Relaxed structures: Pm-3m HoRh(110) on P63/mmc CuS(0001)

4 cells of HoRh(110) on 5 of CuS(0001), with [001] along [1-100]; the film is strained by −1.6% and −3.6% in the plane and +2.9% along its normal. The learned potential PET-MAD placed the film on the substrate, for up to three pairs of terminations. DFT then relaxed up to 6 Å on each side of the interface, with the rest of the substrate held and the rest of the film rigid, and the same atoms of each slab alone.

The interface (30 Cu, 20 Ho, 20 Rh and 30 S atoms), relaxed in r2SCAN+rVV10:
100
Lattice="0 6.5038 0 -9.3874 -3.2519 0 0 0 40.32" pbc="T T F"
Cu -5.638 -1.089 7.038
Cu -7.516 2.163 7.038
Cu -3.761 2.163 7.038
Cu -0.006 2.163 7.038
Cu -1.883 5.415 7.038
S -7.516 -2.173 7.053
S -5.638 1.079 7.053
S -1.883 1.079 7.053
S -3.761 4.331 7.053
S -0.006 4.331 7.053
Cu -7.507 -2.171 9.329
Cu -9.384 1.081 9.329
Cu -5.629 1.081 9.329
Cu -1.874 1.081 9.329
Cu -3.752 4.333 9.329
S -7.508 -0.004 10.069
S -3.753 -0.004 10.069
S -9.386 3.248 10.069
S -5.631 3.248 10.069
S -1.876 3.248 10.069
S -7.51 0 12.166
S -3.755 0 12.166
S 0 0 12.166
S -5.632 3.252 12.166
S -1.877 3.252 12.166
Cu -5.632 -1.084 12.861
Cu -7.51 2.168 12.861
Cu -3.755 2.168 12.861
Cu 0 2.168 12.861
Cu -1.877 5.42 12.861
Cu -7.51 -2.168 15.184
S -5.632 -1.084 15.184
Cu -5.632 1.084 15.184
Cu -1.877 1.084 15.184
S -7.51 2.168 15.184
S -3.755 2.168 15.184
S 0 2.168 15.184
Cu -3.755 4.336 15.184
Cu 0 4.336 15.184
S -1.877 5.42 15.184
Cu -9.342 -1.089 17.593
Cu -3.78 2.158 17.596
Cu -1.868 5.447 17.614
Cu -5.619 -1.115 17.666
Cu -7.504 2.138 17.667
S -1.866 3.235 18.151
S -9.362 -3.242 18.255
S -7.486 -0.028 18.314
S -3.754 0.007 18.26
S -5.629 3.224 18.315
Cu -1.872 3.271 20.329
Cu -7.538 -0.033 20.53
Cu -3.728 0.114 20.488
Cu -0.014 0.125 20.481
Cu -5.593 3.22 20.53
S -1.866 5.432 21.052
S -5.534 -1.048 21.395
S -7.602 2.203 21.393
S -3.635 2.235 21.389
S -0.11 2.236 21.386
Ho -1.874 0.71 22.953
Ho -1.884 3.904 23.199
Ho -6.505 0.682 23.258
Ho -6.641 3.935 23.255
Rh -4.127 -0.951 23.512
Rh -9.017 2.302 23.512
Rh -8.759 -0.895 23.598
Rh -4.39 2.355 23.598
Rh -1.878 5.583 25.675
Ho -8.961 -2.551 25.757
Rh -6.594 -0.914 25.792
Ho -8.923 0.725 25.789
Ho -4.179 0.701 25.757
Rh -6.551 2.337 25.791
Rh -1.877 2.334 25.761
Ho -4.223 3.976 25.79
Rh -8.919 -0.915 28.192
Rh -4.225 -0.915 28.192
Ho -6.572 0.711 28.192
Ho -1.878 0.711 28.192
Rh -8.919 2.337 28.192
Rh -4.225 2.337 28.192
Ho -6.572 3.963 28.192
Ho -1.878 3.963 28.192
Ho -8.918 -2.542 30.662
Ho -8.918 0.71 30.662
Ho -4.225 0.71 30.662
Ho -4.225 3.962 30.662
Rh -6.572 -0.915 30.754
Rh -6.572 2.337 30.754
Rh -1.879 2.337 30.754
Rh -1.879 5.588 30.754
Rh -8.92 -0.915 32.946
Rh -4.226 -0.915 32.946
Rh -8.92 2.337 32.946
Rh -4.226 2.337 32.946
Ho -6.57 0.712 33.231
Ho -1.876 0.712 33.231
Ho -6.57 3.964 33.231
Ho -1.876 3.964 33.231

The strained slab of Pm-3m HoRh(110) alone (20 Ho and 20 Rh atoms), relaxed in r2SCAN+rVV10:
40
Lattice="0 6.5038 0 -9.3874 -3.2519 0 0 0 24" pbc="T T F"
Ho -6.573 0.706 7.054
Ho -1.879 0.706 7.054
Ho -6.573 3.958 7.054
Ho -1.879 3.958 7.054
Rh -8.92 -0.92 7.329
Rh -4.226 -0.92 7.329
Rh -8.92 2.332 7.329
Rh -4.226 2.332 7.329
Rh -6.573 -0.92 9.506
Rh -6.573 2.332 9.506
Rh -1.879 2.332 9.506
Rh -1.879 5.584 9.506
Ho -8.919 -2.546 9.567
Ho -8.919 0.706 9.567
Ho -4.226 0.706 9.567
Ho -4.226 3.958 9.567
Rh -8.92 -0.92 11.998
Rh -4.226 -0.92 11.998
Ho -6.573 0.706 11.998
Ho -1.879 0.706 11.998
Rh -8.92 2.332 11.998
Rh -4.226 2.332 11.998
Ho -6.573 3.958 11.998
Ho -1.879 3.958 11.998
Ho -8.919 -2.547 14.469
Ho -8.919 0.705 14.469
Ho -4.226 0.705 14.469
Ho -4.226 3.957 14.469
Rh -6.573 -0.92 14.561
Rh -6.573 2.332 14.561
Rh -1.88 2.332 14.561
Rh -1.88 5.584 14.561
Rh -8.921 -0.919 16.752
Rh -4.227 -0.919 16.752
Rh -8.921 2.333 16.752
Rh -4.227 2.333 16.752
Ho -6.571 0.707 17.037
Ho -1.877 0.707 17.037
Ho -6.571 3.959 17.037
Ho -1.877 3.959 17.037

The interface (30 Cu, 20 Ho, 20 Rh and 30 S atoms), relaxed in r2SCAN+rVV10:
100
Lattice="0 6.5038 0 -9.3874 -3.2519 0 0 0 40.32" pbc="T T F"
Cu -5.658 -1.096 7.299
Cu -7.535 2.156 7.299
Cu -3.78 2.156 7.299
Cu -0.025 2.156 7.299
Cu -1.903 5.407 7.299
S -7.534 -0.014 7.497
S -3.779 -0.013 7.497
S -5.656 3.238 7.497
S -1.901 3.238 7.497
S -0.024 6.49 7.497
S -7.533 0.001 9.684
S -3.778 0.001 9.684
S -0.023 0.001 9.684
S -5.656 3.253 9.684
S -1.901 3.253 9.684
Cu -7.534 -2.167 10.371
Cu -5.657 1.084 10.371
Cu -1.902 1.084 10.371
Cu -3.779 4.336 10.371
Cu -0.024 4.336 10.371
S -7.51 -2.168 12.679
Cu -5.632 -1.084 12.679
S -5.632 1.084 12.679
S -1.877 1.084 12.679
Cu -7.51 2.168 12.679
Cu -3.755 2.168 12.679
Cu 0 2.168 12.679
S -3.755 4.336 12.679
S 0 4.336 12.679
Cu -1.877 5.42 12.679
Cu -7.51 -2.168 15.002
Cu -5.632 1.084 15.002
Cu -1.877 1.084 15.002
Cu -3.755 4.336 15.002
Cu 0 4.336 15.002
S -7.51 0 15.697
S -3.755 0 15.697
S 0 0 15.697
S -5.632 3.252 15.697
S -1.877 3.252 15.697
S -9.384 -3.243 17.815
S -7.495 0.006 17.82
S -3.763 0.008 17.814
S -1.88 3.249 17.795
S -5.653 3.257 17.819
Cu -9.372 -1.072 18.45
Cu -3.777 2.179 18.447
Cu -5.642 -1.085 18.547
Cu -7.508 2.167 18.546
Cu -1.88 5.442 18.485
Cu -3.732 4.349 19.976
Cu -0.028 4.353 19.98
Cu -7.375 -1.973 20.697
Cu -5.772 1.276 20.701
S -3.718 2.173 20.737
S -0.043 2.176 20.741
S -1.883 5.256 20.92
S -5.454 -0.986 20.963
Cu -1.878 0.941 20.951
S -7.691 2.268 20.962
Ho -8.905 0.526 22.887
Ho -4.231 3.777 22.883
Ho -8.957 -2.729 22.979
Ho -4.181 0.522 22.978
Rh -6.666 -1.118 23.262
Rh -6.471 2.134 23.264
Rh -1.872 5.4 23.286
Rh -1.875 2.165 23.358
Rh -8.903 -1.084 25.455
Rh -4.21 -1.09 25.477
Ho -6.575 0.536 25.514
Rh -8.93 2.163 25.479
Rh -4.236 2.167 25.453
Ho -6.564 3.788 25.513
Ho -1.877 3.794 25.536
Ho -1.876 0.549 25.557
Ho -8.917 -2.711 27.941
Rh -6.57 -1.086 27.941
Ho -8.917 0.54 27.941
Ho -4.223 0.54 27.941
Rh -6.57 2.166 27.941
Rh -1.876 2.166 27.941
Ho -4.223 3.792 27.941
Rh -1.876 5.418 27.941
Ho -6.57 0.54 30.411
Ho -1.876 0.54 30.411
Ho -6.57 3.792 30.411
Ho -1.876 3.792 30.411
Rh -8.917 -1.086 30.503
Rh -4.224 -1.086 30.503
Rh -8.917 2.166 30.503
Rh -4.224 2.166 30.503
Rh -6.571 -1.085 32.694
Rh -6.571 2.167 32.694
Rh -1.877 2.167 32.694
Rh -1.877 5.419 32.694
Ho -8.915 -2.71 32.979
Ho -8.915 0.542 32.979
Ho -4.221 0.542 32.979
Ho -4.221 3.794 32.979
